Relaxed point defects in RuMg3O4 (I-43m)

Each is one defect in a periodic cell, named by the atoms that it adds and removes. Nearby atoms may have rearranged, and its site needn't be the most stable one. Unless it was free, the lattice is the bulk crystal's, which may come from another functional.

One O vacancy (Mg48O63Ru16, charge +1, atomic moments summing to 1 μB), loosely relaxed in r2SCAN:
127
Lattice="-8.4818 -8.4818 0 -8.4818 0 -8.4818 0 -8.4818 -8.4818" pbc="T T T"
Ru -15.865 -15.864 -15.863
Mg -13.779 -13.778 -15.891
Mg -11.669 -11.668 -15.893
Ru -9.587 -9.587 -15.867
Mg -13.78 -15.893 -13.777
Mg -15.894 -13.779 -13.777
O -13.809 -13.807 -13.804
Ru -11.624 -13.82 -13.819
Mg -9.552 -11.666 -13.779
Ru -13.821 -11.623 -13.819
O -11.636 -11.634 -13.803
Mg -11.666 -9.551 -13.779
Mg -7.429 -9.536 -13.794
Mg -9.536 -7.428 -13.794
O -9.544 -9.543 -13.708
O -7.419 -7.419 -13.703
Mg -11.67 -15.894 -11.667
Mg -9.553 -13.78 -11.665
Mg -15.895 -11.669 -11.667
Mg -7.416 -11.664 -11.662
Mg -13.781 -9.552 -11.665
Mg -5.299 -9.554 -11.671
Mg -9.524 -9.523 -11.677
O -7.418 -9.537 -11.696
Mg -11.665 -7.415 -11.662
O -9.538 -7.417 -11.696
Mg -7.418 -7.417 -11.666
Mg -9.554 -5.298 -11.671
Ru -13.822 -13.821 -11.621
O -11.638 -13.804 -11.634
O -13.804 -11.637 -11.634
Ru -11.621 -11.62 -11.618
O -9.468 -11.639 -11.639
O -11.641 -9.467 -11.639
O -5.315 -7.497 -11.647
O -7.498 -5.314 -11.647
Ru -9.589 -15.87 -9.585
Mg -13.782 -11.666 -9.55
Mg -5.3 -11.673 -9.552
Ru -15.871 -9.587 -9.586
O -5.321 -9.563 -9.562
Mg -11.673 -5.299 -9.552
O -9.564 -5.32 -9.562
Mg -11.667 -13.781 -9.55
Mg -7.428 -13.795 -9.534
O -9.544 -13.71 -9.542
Mg -9.524 -11.678 -9.521
O -7.418 -11.697 -9.535
O -11.641 -11.641 -9.465
O -13.711 -9.543 -9.542
Mg -11.68 -9.523 -9.522
Ru -7.563 -9.541 -9.54
Mg -3.181 -9.545 -9.543
Ru -9.543 -7.563 -9.539
Mg -13.797 -7.428 -9.534
O -11.699 -7.418 -9.535
O -7.431 -7.43 -9.534
Mg -5.302 -7.428 -9.533
O -3.264 -7.429 -9.549
Mg -7.429 -5.301 -9.533
O -5.317 -5.317 -9.464
O -7.43 -3.263 -9.549
Mg -9.546 -3.18 -9.542
Ru -9.541 -9.541 -7.561
O -5.314 -11.648 -7.495
O -11.649 -5.314 -7.494
O -3.166 -5.3 -7.499
O -5.301 -3.165 -7.5
Mg -9.535 -13.796 -7.427
O -7.418 -13.704 -7.417
Mg -11.664 -11.663 -7.414
O -9.537 -11.697 -7.417
Mg -7.418 -11.667 -7.416
O -3.265 -9.551 -7.427
Mg -13.797 -9.535 -7.427
O -11.698 -9.536 -7.417
O -7.431 -9.535 -7.428
Mg -5.302 -9.534 -7.427
O -13.705 -7.417 -7.416
Mg -11.668 -7.417 -7.415
O -9.535 -7.431 -7.428
Ru -7.364 -7.364 -7.362
O -5.219 -7.413 -7.412
Mg -3.167 -7.426 -7.424
O -1.082 -7.404 -7.402
Mg -9.535 -5.301 -7.427
Mg -5.289 -5.288 -7.408
O -7.413 -5.218 -7.412
O -9.552 -3.264 -7.427
Mg -7.427 -3.167 -7.424
O -7.405 -1.081 -7.401
Mg -9.554 -11.672 -5.297
O -7.497 -11.65 -5.312
Mg -11.673 -9.553 -5.297
O -9.564 -9.563 -5.317
Mg -7.429 -9.535 -5.299
O -5.317 -9.466 -5.316
O -11.65 -7.496 -5.312
O -3.167 -7.5 -5.298
Mg -9.535 -7.428 -5.299
Mg -5.29 -7.41 -5.287
O -9.467 -5.316 -5.315
Mg -7.411 -5.289 -5.287
O -5.325 -5.324 -5.321
Ru -3.143 -5.34 -5.339
O -0.984 -5.309 -5.308
O -7.501 -3.167 -5.298
O -3.158 -3.157 -5.33
Ru -5.341 -3.142 -5.34
O -5.31 -0.983 -5.309
O -7.415 -7.414 -5.217
O -7.429 -9.551 -3.262
O -9.552 -7.427 -3.262
Mg -9.545 -9.544 -3.178
O -5.301 -7.502 -3.164
Mg -7.427 -7.426 -3.165
O -7.502 -5.3 -3.165
O -3.16 -5.33 -3.157
O -5.331 -3.16 -3.158
O -0.989 -3.179 -3.178
O -3.181 -0.988 -3.178
Ru -5.342 -5.342 -3.14
Ru -3.148 -3.147 -3.146
O -7.403 -7.401 -1.08
O -1.091 -1.089 -1.086
O -5.31 -5.309 -0.98
O -3.182 -3.181 -0.987

One Mg vacancy (Mg47O64Ru16, charge -2), loosely relaxed in r2SCAN:
127
Lattice="-8.4818 -8.4818 0 -8.4818 0 -8.4818 0 -8.4818 -8.4818" pbc="T T T"
Ru -15.859 -15.857 -15.872
Mg -11.763 -11.762 -15.88
Ru -9.578 -9.576 -15.862
Mg -13.779 -15.832 -13.871
Mg -15.834 -13.777 -13.872
Ru -11.642 -13.82 -13.832
Mg -9.555 -11.67 -13.793
Ru -13.822 -11.64 -13.833
O -11.632 -11.63 -13.803
Mg -11.672 -9.553 -13.793
Mg -7.414 -9.529 -13.797
Mg -9.53 -7.413 -13.797
O -13.778 -13.775 -13.682
O -9.544 -9.543 -13.706
O -7.414 -7.412 -13.714
Mg -11.681 -15.888 -11.68
Mg -9.551 -13.775 -11.668
Mg -15.89 -11.679 -11.681
O -9.463 -11.651 -11.66
Mg -7.406 -11.677 -11.655
Mg -13.777 -9.549 -11.668
O -11.653 -9.462 -11.66
Mg -9.535 -9.533 -11.655
O -7.418 -9.546 -11.74
Mg -5.295 -9.546 -11.671
O -5.306 -7.497 -11.67
Mg -11.679 -7.405 -11.655
O -9.548 -7.416 -11.739
Mg -7.413 -7.411 -11.675
Mg -9.548 -5.293 -11.671
O -7.498 -5.304 -11.67
Ru -13.824 -13.822 -11.612
O -11.635 -13.806 -11.616
O -13.807 -11.634 -11.617
Ru -11.622 -11.621 -11.626
Ru -9.586 -15.859 -9.585
Mg -11.673 -13.776 -9.554
O -9.568 -13.707 -9.566
Mg -13.777 -11.671 -9.555
Ru -15.863 -9.582 -9.586
O -13.71 -9.566 -9.566
O -9.576 -9.572 -9.569
Ru -7.382 -9.581 -9.581
O -5.229 -9.529 -9.569
Ru -9.585 -7.378 -9.578
O -7.392 -7.388 -9.579
Mg -5.309 -7.417 -9.552
O -3.26 -7.415 -9.552
Mg -7.418 -5.306 -9.552
O -9.531 -5.226 -9.569
O -7.417 -3.257 -9.553
Mg -7.371 -13.797 -9.458
O -11.657 -11.656 -9.467
Mg -9.529 -11.66 -9.527
O -7.419 -11.734 -9.545
Mg -5.303 -11.725 -9.489
Mg -3.183 -9.55 -9.527
Mg -11.663 -9.527 -9.527
Mg -13.801 -7.368 -9.458
O -11.737 -7.417 -9.545
Mg -11.727 -5.301 -9.489
Mg -9.552 -3.179 -9.526
O -5.307 -5.306 -9.431
O -5.32 -11.499 -7.49
O -11.5 -5.319 -7.489
O -3.181 -5.304 -7.499
O -5.305 -3.18 -7.5
Mg -9.564 -13.785 -7.427
O -7.571 -13.723 -7.423
Mg -11.666 -11.665 -7.415
O -9.565 -11.732 -7.415
Mg -7.352 -11.717 -7.424
Mg -13.787 -9.563 -7.427
O -11.734 -9.563 -7.415
Ru -9.584 -9.584 -7.377
O -7.417 -9.548 -7.404
Mg -5.311 -9.509 -7.437
O -3.244 -9.534 -7.418
O -13.725 -7.57 -7.423
Mg -11.72 -7.351 -7.423
O -9.55 -7.416 -7.404
Ru -7.382 -7.38 -7.383
O -5.221 -7.416 -7.424
Mg -3.172 -7.427 -7.43
O -1.111 -7.384 -7.397
Mg -9.51 -5.309 -7.436
Mg -5.301 -5.3 -7.424
O -7.417 -5.219 -7.425
O -9.535 -3.242 -7.417
Mg -7.428 -3.171 -7.43
O -7.385 -1.109 -7.397
O -5.334 -5.332 -5.397
Mg -9.542 -11.674 -5.306
O -7.498 -11.654 -5.314
Mg -11.675 -9.541 -5.306
Mg -7.42 -9.543 -5.319
O -5.308 -9.451 -5.313
O -11.655 -7.497 -5.314
O -3.178 -7.493 -5.304
Mg -9.545 -7.419 -5.319
Mg -5.297 -7.409 -5.294
O -9.453 -5.307 -5.313
Mg -7.41 -5.296 -5.295
Ru -3.145 -5.339 -5.343
O -0.996 -5.302 -5.283
O -7.495 -3.176 -5.304
O -3.153 -3.151 -5.325
Ru -5.34 -3.143 -5.344
O -5.303 -0.995 -5.284
O -9.548 -9.546 -5.222
O -7.418 -7.417 -5.227
O -7.419 -9.548 -3.261
O -9.55 -7.417 -3.261
Mg -9.539 -9.536 -3.171
O -5.312 -7.501 -3.169
Mg -7.419 -7.416 -3.163
O -7.503 -5.309 -3.169
Ru -5.344 -5.342 -3.188
O -3.153 -5.322 -3.156
O -5.323 -3.152 -3.157
O -0.983 -3.168 -3.175
O -3.17 -0.982 -3.175
Ru -3.144 -3.143 -3.136
O -7.409 -7.406 -1.085
O -5.309 -5.307 -1.107
O -1.095 -1.091 -1.087
O -3.182 -3.181 -0.98

One Mg vacancy (Mg47O64Ru16, charge -1, atomic moments summing to 1 μB), loosely relaxed in r2SCAN:
127
Lattice="-8.4818 -8.4818 0 -8.4818 0 -8.4818 0 -8.4818 -8.4818" pbc="T T T"
Ru -15.876 -15.877 -15.877
Mg -11.759 -11.76 -15.88
Ru -9.553 -9.555 -15.866
Mg -13.78 -15.842 -13.856
Mg -15.844 -13.78 -13.856
Ru -11.649 -13.823 -13.841
Ru -13.823 -11.651 -13.841
Mg -9.554 -11.668 -13.786
O -11.634 -11.632 -13.802
Mg -11.668 -9.553 -13.786
Mg -7.409 -9.54 -13.785
Mg -9.541 -7.408 -13.783
O -13.781 -13.78 -13.688
O -9.539 -9.539 -13.712
O -7.416 -7.417 -13.726
Mg -11.677 -15.888 -11.679
Mg -9.551 -13.773 -11.666
Mg -15.891 -11.674 -11.679
Mg -7.406 -11.671 -11.651
O -9.461 -11.649 -11.66
Mg -13.776 -9.545 -11.666
O -11.653 -9.457 -11.66
Mg -9.533 -9.53 -11.652
O -7.414 -9.543 -11.739
Mg -5.293 -9.545 -11.664
O -5.308 -7.483 -11.671
Mg -11.674 -7.403 -11.652
O -9.546 -7.411 -11.736
Mg -7.419 -7.415 -11.672
Mg -9.548 -5.29 -11.665
O -7.488 -5.305 -11.671
Ru -13.821 -13.815 -11.621
O -11.638 -13.798 -11.623
O -13.801 -11.633 -11.625
Ru -11.617 -11.614 -11.622
Ru -9.591 -15.852 -9.588
Mg -11.669 -13.774 -9.558
O -9.566 -13.704 -9.566
Mg -13.776 -11.666 -9.558
Ru -15.858 -9.584 -9.593
O -13.708 -9.563 -9.566
O -9.573 -9.568 -9.57
Ru -7.385 -9.58 -9.577
O -5.225 -9.532 -9.563
Ru -9.586 -7.38 -9.567
O -7.393 -7.389 -9.581
O -3.262 -7.411 -9.553
O -9.533 -5.221 -9.563
O -7.413 -3.257 -9.553
Mg -7.379 -13.796 -9.471
O -11.657 -11.655 -9.466
Mg -9.528 -11.655 -9.527
O -7.415 -11.739 -9.537
Mg -5.302 -11.718 -9.489
Mg -11.659 -9.525 -9.527
Mg -3.178 -9.549 -9.532
Mg -13.801 -7.375 -9.469
O -11.743 -7.413 -9.537
Mg -5.312 -7.421 -9.549
Mg -11.72 -5.3 -9.491
Mg -7.423 -5.307 -9.549
Mg -9.551 -3.175 -9.533
O -5.308 -5.306 -9.449
O -5.319 -11.507 -7.477
O -11.507 -5.318 -7.482
O -3.184 -5.302 -7.496
O -5.303 -3.182 -7.492
Mg -9.573 -13.78 -7.426
O -7.566 -13.773 -7.421
Mg -11.661 -11.661 -7.413
O -9.555 -11.739 -7.413
Mg -7.357 -11.727 -7.424
Mg -13.78 -9.571 -7.428
O -11.74 -9.555 -7.413
Ru -9.584 -9.584 -7.383
O -7.416 -9.552 -7.405
Mg -5.31 -9.51 -7.439
O -3.207 -9.532 -7.416
O -13.773 -7.565 -7.42
Mg -11.727 -7.355 -7.423
O -9.552 -7.416 -7.401
Ru -7.387 -7.388 -7.388
O -5.218 -7.42 -7.425
Mg -3.175 -7.418 -7.429
O -1.106 -7.377 -7.395
Mg -9.511 -5.31 -7.438
Mg -5.304 -5.305 -7.426
O -7.421 -5.218 -7.425
O -9.533 -3.207 -7.415
Mg -7.42 -3.175 -7.43
O -7.377 -1.106 -7.398
O -5.34 -5.34 -5.393
Mg -9.544 -11.671 -5.303
O -7.493 -11.663 -5.319
Mg -11.67 -9.543 -5.303
Mg -7.425 -9.545 -5.324
O -5.304 -9.469 -5.312
O -11.664 -7.494 -5.318
O -3.181 -7.493 -5.304
Mg -9.546 -7.423 -5.321
Mg -5.3 -7.418 -5.302
O -9.467 -5.303 -5.312
Mg -7.419 -5.301 -5.301
Ru -3.15 -5.339 -5.341
O -1.005 -5.3 -5.281
O -7.493 -3.18 -5.304
Ru -5.339 -3.154 -5.339
O -3.157 -3.155 -5.322
O -5.301 -1.01 -5.282
O -9.549 -9.549 -5.222
O -7.419 -7.419 -5.229
O -7.416 -9.546 -3.264
O -9.55 -7.413 -3.262
Mg -9.538 -9.534 -3.173
O -5.313 -7.483 -3.175
Mg -7.426 -7.421 -3.168
O -7.491 -5.309 -3.175
Ru -5.336 -5.33 -3.188
O -3.157 -5.318 -3.158
O -5.321 -3.155 -3.158
O -0.981 -3.166 -3.175
O -3.17 -0.979 -3.175
Ru -3.141 -3.139 -3.132
O -7.409 -7.405 -1.081
O -5.311 -5.309 -1.134
O -1.088 -1.084 -1.082
O -3.184 -3.181 -0.977

One Ru vacancy (Mg48O64Ru15, charge -2), loosely relaxed in r2SCAN:
127
Lattice="-8.4818 -8.4818 0 -8.4818 0 -8.4818 0 -8.4818 -8.4818" pbc="T T T"
Mg -13.848 -13.85 -15.901
Mg -11.666 -11.669 -15.898
Ru -9.553 -9.556 -15.847
Mg -13.848 -15.9 -13.852
Mg -15.898 -13.85 -13.852
Mg -7.431 -9.465 -13.861
Mg -9.463 -7.433 -13.86
O -13.8 -13.802 -13.803
Ru -11.626 -13.825 -13.827
Mg -9.539 -11.656 -13.787
Ru -13.823 -11.627 -13.828
O -11.631 -11.633 -13.814
Mg -11.654 -9.541 -13.787
O -9.549 -9.552 -13.697
O -7.414 -7.416 -13.648
Mg -11.667 -15.895 -11.67
Mg -9.541 -13.783 -11.659
Mg -15.894 -11.669 -11.671
O -9.47 -11.655 -11.658
Mg -7.412 -11.67 -11.672
O -7.415 -9.562 -11.734
Mg -13.782 -9.542 -11.66
O -11.653 -9.472 -11.659
Mg -9.528 -9.529 -11.661
Mg -5.303 -9.545 -11.681
O -5.295 -7.498 -11.651
Mg -11.668 -7.413 -11.672
O -9.561 -7.416 -11.733
Mg -7.424 -7.425 -11.666
Mg -9.543 -5.305 -11.68
O -7.497 -5.297 -11.651
Ru -13.824 -13.826 -11.629
O -11.634 -13.81 -11.636
O -13.808 -11.636 -11.637
Ru -11.623 -11.625 -11.627
Ru -9.552 -15.845 -9.556
O -9.55 -13.695 -9.555
O -7.415 -11.73 -9.564
Ru -15.843 -9.554 -9.556
O -13.693 -9.552 -9.555
O -9.566 -9.567 -9.568
Ru -7.378 -9.579 -9.584
O -5.224 -9.548 -9.552
O -11.729 -7.417 -9.564
Ru -9.579 -7.379 -9.581
O -7.386 -7.387 -9.568
O -9.547 -5.225 -9.551
Mg -7.431 -13.857 -9.468
Mg -11.655 -13.784 -9.543
Mg -13.782 -11.657 -9.544
O -11.654 -11.656 -9.475
Mg -9.528 -11.659 -9.532
Mg -5.303 -11.678 -9.547
Mg -11.657 -9.53 -9.532
Mg -3.16 -9.527 -9.529
Mg -13.856 -7.433 -9.467
Mg -5.302 -7.424 -9.545
O -3.26 -7.415 -9.548
Mg -11.676 -5.305 -9.546
Mg -7.423 -5.304 -9.545
O -5.303 -5.305 -9.467
O -7.412 -3.262 -9.549
Mg -9.525 -3.161 -9.529
O -5.294 -11.648 -7.5
O -11.646 -5.297 -7.499
O -3.183 -5.294 -7.496
O -5.292 -3.185 -7.497
Mg -9.462 -13.859 -7.435
O -7.414 -13.646 -7.418
Mg -11.668 -11.67 -7.416
O -9.561 -11.733 -7.419
Mg -7.424 -11.664 -7.428
O -11.729 -9.563 -7.419
Ru -9.577 -9.583 -7.381
O -7.387 -9.565 -7.391
Mg -13.855 -9.465 -7.436
Mg -5.302 -9.542 -7.428
O -3.26 -9.547 -7.417
O -13.642 -7.416 -7.418
Mg -11.66 -7.426 -7.427
O -9.561 -7.391 -7.39
Ru -7.376 -7.38 -7.381
O -5.227 -7.414 -7.417
Mg -3.173 -7.423 -7.424
O -1.184 -7.406 -7.406
Mg -9.54 -5.305 -7.427
Mg -5.287 -5.29 -7.415
O -7.412 -5.23 -7.417
O -9.544 -3.263 -7.416
Mg -7.42 -3.176 -7.424
O -7.402 -1.187 -7.407
Mg -9.542 -11.678 -5.307
O -7.495 -11.65 -5.299
Mg -11.676 -9.544 -5.308
Mg -7.423 -9.543 -5.306
O -5.302 -9.466 -5.309
O -11.648 -7.497 -5.298
O -3.184 -7.494 -5.295
Mg -9.541 -7.425 -5.306
Mg -5.288 -7.413 -5.292
O -9.464 -5.305 -5.308
Mg -7.412 -5.29 -5.293
O -5.332 -5.333 -5.334
Ru -3.14 -5.34 -5.342
O -0.99 -5.304 -5.306
O -7.492 -3.186 -5.296
O -3.149 -3.151 -5.325
Ru -5.338 -3.142 -5.343
O -5.302 -0.992 -5.307
O -9.546 -9.549 -5.226
O -7.413 -7.415 -5.231
O -7.412 -9.546 -3.265
O -9.545 -7.413 -3.264
Mg -9.524 -9.526 -3.162
O -5.292 -7.495 -3.188
Mg -7.42 -7.422 -3.178
O -7.494 -5.293 -3.188
O -3.151 -5.323 -3.154
O -5.321 -3.153 -3.154
O -0.984 -3.172 -3.175
O -3.171 -0.985 -3.176
Ru -5.34 -5.341 -3.144
Ru -3.138 -3.139 -3.142
O -7.402 -7.403 -1.189
O -1.088 -1.089 -1.09
O -5.302 -5.304 -0.993
O -3.172 -3.174 -0.988

One Ru vacancy (Mg48O64Ru15, charge -1, atomic moments summing to 1 μB), loosely relaxed in r2SCAN:
127
Lattice="-8.4818 -8.4818 0 -8.4818 0 -8.4818 0 -8.4818 -8.4818" pbc="T T T"
Mg -13.849 -13.851 -15.9
Mg -11.678 -11.681 -15.895
Ru -9.539 -9.542 -15.843
Mg -13.849 -15.899 -13.853
Mg -15.897 -13.851 -13.853
O -13.801 -13.802 -13.803
Ru -11.625 -13.826 -13.828
Mg -9.543 -11.661 -13.777
Ru -13.824 -11.627 -13.828
O -11.632 -11.634 -13.812
Mg -11.659 -9.545 -13.777
Mg -7.428 -9.468 -13.846
Mg -9.466 -7.43 -13.845
O -9.548 -9.551 -13.709
O -7.419 -7.422 -13.654
Mg -11.68 -15.893 -11.683
Mg -9.545 -13.773 -11.664
Mg -15.891 -11.682 -11.684
O -9.469 -11.653 -11.657
Mg -7.411 -11.668 -11.67
O -7.414 -9.562 -11.731
Mg -13.771 -9.547 -11.665
O -11.651 -9.471 -11.658
Mg -9.526 -9.528 -11.656
Mg -5.304 -9.546 -11.679
Mg -11.666 -7.413 -11.669
O -9.561 -7.416 -11.732
Mg -7.423 -7.424 -11.664
Mg -9.544 -5.306 -11.679
O -7.497 -5.297 -11.651
Ru -13.825 -13.827 -11.629
O -11.635 -13.808 -11.638
O -13.806 -11.638 -11.638
Ru -11.621 -11.623 -11.627
O -5.296 -7.499 -11.65
O -9.549 -13.704 -9.554
O -7.415 -11.728 -9.564
O -13.702 -9.551 -9.554
O -9.562 -9.563 -9.565
Ru -7.378 -9.575 -9.578
O -11.727 -7.417 -9.564
Ru -9.575 -7.378 -9.577
O -7.385 -7.386 -9.563
O -3.23 -7.41 -9.552
O -7.408 -3.231 -9.553
Ru -9.54 -15.838 -9.542
Mg -11.66 -13.774 -9.548
Mg -7.429 -13.843 -9.471
Mg -13.771 -11.662 -9.548
O -11.652 -11.655 -9.474
Mg -9.526 -11.653 -9.53
Mg -5.304 -11.677 -9.547
Ru -15.837 -9.541 -9.543
Mg -11.652 -9.528 -9.53
O -5.218 -9.545 -9.548
Mg -3.166 -9.535 -9.538
Mg -13.841 -7.431 -9.47
Mg -5.3 -7.424 -9.547
Mg -11.675 -5.306 -9.547
Mg -7.422 -5.301 -9.547
O -5.302 -5.304 -9.466
O -9.543 -5.219 -9.548
Mg -9.533 -3.167 -9.538
O -5.295 -11.647 -7.5
O -11.645 -5.297 -7.5
O -3.176 -5.301 -7.495
O -5.299 -3.178 -7.496
Mg -9.466 -13.843 -7.433
O -7.419 -13.652 -7.423
Mg -11.665 -11.667 -7.415
O -9.561 -11.732 -7.418
Mg -7.423 -11.663 -7.427
O -11.729 -9.563 -7.419
Ru -9.574 -9.578 -7.381
O -7.386 -9.561 -7.389
Mg -13.84 -9.468 -7.433
Mg -5.3 -9.544 -7.427
O -3.229 -9.55 -7.413
O -13.65 -7.421 -7.423
Mg -11.66 -7.425 -7.427
O -9.558 -7.389 -7.389
Ru -7.379 -7.382 -7.383
O -5.224 -7.418 -7.42
Mg -3.186 -7.418 -7.42
O -1.174 -7.441 -7.443
Mg -9.542 -5.303 -7.427
Mg -5.29 -5.292 -7.416
O -7.416 -5.227 -7.421
O -9.547 -3.232 -7.413
Mg -7.416 -3.189 -7.421
O -7.439 -1.177 -7.445
Mg -9.543 -11.676 -5.308
O -7.496 -11.649 -5.299
Mg -11.674 -9.545 -5.308
Mg -7.422 -9.545 -5.304
O -5.301 -9.465 -5.307
O -11.647 -7.497 -5.299
O -3.177 -7.493 -5.303
Mg -9.543 -7.425 -5.304
Mg -5.29 -7.415 -5.294
O -9.463 -5.303 -5.307
Mg -7.413 -5.292 -5.294
O -5.334 -5.335 -5.335
Ru -3.142 -5.34 -5.342
O -0.996 -5.313 -5.316
O -7.491 -3.178 -5.303
O -3.152 -3.154 -5.324
Ru -5.338 -3.143 -5.343
O -5.311 -0.997 -5.316
O -9.543 -9.546 -5.221
O -7.416 -7.419 -5.229
O -7.408 -9.552 -3.234
Mg -9.533 -9.535 -3.168
O -5.3 -7.496 -3.18
O -9.549 -7.41 -3.234
Mg -7.416 -7.418 -3.191
O -7.493 -5.301 -3.18
O -3.155 -5.321 -3.157
O -5.32 -3.157 -3.157
O -0.983 -3.174 -3.176
O -3.172 -0.984 -3.177
Ru -5.34 -5.343 -3.144
Ru -3.138 -3.139 -3.141
O -7.442 -7.444 -1.178
O -1.082 -1.083 -1.084
O -5.312 -5.314 -0.998
O -3.172 -3.174 -0.986

One interstitial O atom (Mg48O65Ru16, charge -2), loosely relaxed in r2SCAN:
129
Lattice="-8.4818 -8.4818 0 -8.4818 0 -8.4818 0 -8.4818 -8.4818" pbc="T T T"
Ru -15.851 -15.859 -15.85
Mg -13.775 -13.754 -15.871
Mg -11.682 -11.654 -15.891
Ru -9.566 -9.567 -15.881
Ru -13.849 -11.64 -13.852
Mg -13.772 -15.905 -13.771
O -13.784 -13.879 -13.782
Mg -15.872 -13.756 -13.776
Ru -11.62 -13.811 -13.829
Mg -9.557 -11.653 -13.766
O -11.638 -11.608 -13.809
Mg -7.402 -9.555 -13.792
Mg -11.616 -9.463 -13.837
Mg -9.427 -7.426 -13.822
O -9.493 -9.552 -13.72
O -7.372 -7.411 -13.681
O -7.372 -9.552 -11.767
Mg -11.676 -15.902 -11.676
O -11.666 -13.873 -11.666
Mg -9.576 -13.754 -11.673
Mg -15.889 -11.654 -11.683
Mg -7.389 -11.689 -11.673
Mg -5.289 -9.54 -11.677
O -5.303 -7.491 -11.664
O -9.494 -7.408 -11.727
Mg -7.402 -7.406 -11.656
Mg -9.559 -5.308 -11.683
O -7.501 -5.286 -11.656
Ru -13.83 -13.812 -11.62
O -9.434 -11.662 -11.645
O -13.806 -11.612 -11.64
Ru -11.596 -11.631 -11.596
Mg -13.833 -9.462 -11.61
Mg -9.424 -9.535 -11.626
Mg -11.617 -7.505 -11.61
O -11.29 -9.637 -11.286
Ru -9.597 -15.858 -9.597
Mg -11.672 -13.754 -9.577
O -9.551 -13.706 -9.552
Mg -13.766 -11.653 -9.557
O -7.415 -11.737 -9.552
Mg -5.294 -11.689 -9.577
Ru -15.882 -9.565 -9.567
Ru -7.369 -9.584 -9.598
O -5.199 -9.551 -9.596
Mg -3.174 -9.556 -9.566
Ru -9.567 -7.396 -9.566
O -7.376 -7.375 -9.59
Mg -5.31 -7.405 -9.566
O -3.285 -7.41 -9.596
Mg -11.681 -5.309 -9.558
O -7.417 -3.25 -9.55
Mg -7.425 -13.797 -9.54
Mg -9.54 -11.645 -9.54
O -13.721 -9.552 -9.491
O -9.452 -9.546 -9.45
O -11.728 -7.409 -9.491
Mg -7.425 -5.297 -9.542
O -5.31 -5.284 -9.466
O -9.548 -5.23 -9.55
Mg -9.541 -3.182 -9.541
O -11.645 -11.663 -9.434
Mg -11.625 -9.537 -9.42
Mg -13.823 -7.425 -9.42
O -5.321 -11.664 -7.533
O -3.245 -9.553 -7.476
O -7.515 -9.544 -7.514
Mg -5.339 -9.535 -7.546
O -5.238 -7.408 -7.475
Mg -3.143 -7.426 -7.545
O -0.971 -7.418 -7.512
O -11.654 -5.287 -7.501
O -3.162 -5.297 -7.532
O -5.312 -3.194 -7.501
Mg -9.54 -13.798 -7.426
O -7.414 -13.706 -7.415
Mg -11.672 -11.689 -7.389
O -9.551 -11.739 -7.415
Mg -7.425 -11.646 -7.426
Mg -13.792 -9.556 -7.401
O -11.767 -9.552 -7.37
Ru -9.597 -9.586 -7.367
O -13.681 -7.409 -7.369
Mg -11.655 -7.406 -7.401
O -9.588 -7.379 -7.376
Ru -7.399 -7.396 -7.399
Mg -9.54 -5.299 -7.426
Mg -5.284 -5.308 -7.409
O -7.415 -5.229 -7.417
O -9.55 -3.252 -7.417
Mg -7.426 -3.182 -7.426
O -7.378 -1.101 -7.377
O -5.672 -9.642 -5.681
O -2.813 -7.322 -5.678
Mg -5.345 -7.498 -5.354
Ru -3.115 -5.327 -5.371
Mg -9.575 -11.688 -5.294
O -7.531 -11.664 -5.322
Mg -11.675 -9.539 -5.289
Mg -7.539 -9.535 -5.341
O -11.663 -7.49 -5.302
Mg -9.563 -7.406 -5.31
O -5.327 -5.352 -5.326
O -9.465 -5.285 -5.312
Mg -7.408 -5.309 -5.285
O -0.953 -5.298 -5.322
O -7.5 -3.195 -5.312
Ru -5.347 -3.149 -5.348
O -3.182 -3.085 -5.3
O -5.302 -0.99 -5.302
O -9.593 -9.551 -5.198
O -7.471 -7.41 -5.238
O -4.243 -8.485 -4.242
O -9.594 -7.409 -3.284
Mg -9.563 -9.555 -3.173
O -7.471 -9.553 -3.245
O -3.16 -5.351 -3.158
O -7.532 -5.298 -3.163
O -0.983 -3.193 -3.173
O -5.3 -3.088 -3.185
O -3.18 -0.988 -3.182
Mg -7.54 -7.425 -3.144
Ru -5.369 -5.327 -3.114
Ru -3.136 -3.148 -3.137
O -5.673 -7.323 -2.806
O -1.108 -1.104 -1.107
O -7.513 -7.415 -0.971
O -5.32 -5.298 -0.952
O -3.173 -3.195 -0.984
